Relaxed crystal structures

HgTh2N2S2 (P42/nmc), relaxed in HSE06:
{"group": "P4_2/nmc", "origin": 2, "cell": {"a": 3.996, "c": 18.075}, "sites": [["Th", "4d", 0.25, 0.25, 0.0649], ["Hg", "2a", 0.75, 0.25, 0.75], ["N", "4c", 0.75, 0.25, 0.5012], ["S", "4d", 0.25, 0.25, 0.3414]]}

HgTh2N2Se2 (P42/nmc), relaxed in HSE06:
{"group": "P4_2/nmc", "origin": 2, "cell": {"a": 4.056, "c": 18.783}, "sites": [["Th", "4d", 0.25, 0.25, 0.0612], ["Hg", "2a", 0.75, 0.25, 0.75], ["N", "4c", 0.75, 0.25, 0.501], ["Se", "4d", 0.25, 0.25, 0.344]]}

HgTh2N2Te2 (P42/nmc), relaxed in HSE06:
{"group": "P4_2/nmc", "origin": 2, "cell": {"a": 4.155, "c": 20}, "sites": [["Th", "4d", 0.25, 0.25, 0.0555], ["Hg", "2a", 0.75, 0.25, 0.75], ["N", "4c", 0.75, 0.25, 0.5008], ["Te", "4d", 0.25, 0.25, 0.3463]]}

Th2HgP2O2 (P42/nmc), relaxed in HSE06:
{"group": "P4_2/nmc", "origin": 2, "cell": {"a": 3.908, "c": 17.578}, "sites": [["Th", "4d", 0.25, 0.25, 0.0777], ["Hg", "2a", 0.75, 0.25, 0.75], ["O", "4c", 0.75, 0.25, 0.5021], ["P", "4d", 0.25, 0.25, 0.3478]]}

HgTh2N2Te2 (P-4m2), relaxed in HSE06:
{"group": "P-4m2", "cell": {"a": 4.155, "c": 20.206}, "sites": [["Te", "1a", 0, 0, 0], ["Hg", "2g", 0, 0.5, 0.0918], ["Te", "2f", 0.5, 0.5, 0.1871], ["Th", "2e", 0, 0, 0.2845], ["N", "2g", 0, 0.5, 0.3389], ["N", "2g", 0, 0.5, 0.6603], ["Th", "2f", 0.5, 0.5, 0.3938], ["Te", "1d", 0, 0, 0.5]]}

HgTh2N2Se2 (P-4m2), relaxed in HSE06:
{"group": "P-4m2", "cell": {"a": 4.048, "c": 19.152}, "sites": [["Se", "1a", 0, 0, 0], ["Hg", "2g", 0, 0.5, 0.0885], ["Se", "2f", 0.5, 0.5, 0.181], ["Th", "2e", 0, 0, 0.2744], ["N", "2g", 0, 0.5, 0.3341], ["N", "2g", 0, 0.5, 0.6649], ["Th", "2f", 0.5, 0.5, 0.3944], ["Se", "1d", 0, 0, 0.5]]}

Hg2GeO4 (Fddd), relaxed in HSE06:
{"group": "Fddd", "origin": 2, "cell": {"a": 6.678, "b": 11.396, "c": 11.587}, "sites": [["Ge", "8a", 0.125, 0.125, 0.125], ["Hg", "16g", 0.125, 0.125, 0.4448], ["O", "32h", 0.9773, 0.0403, 0.2185]]}
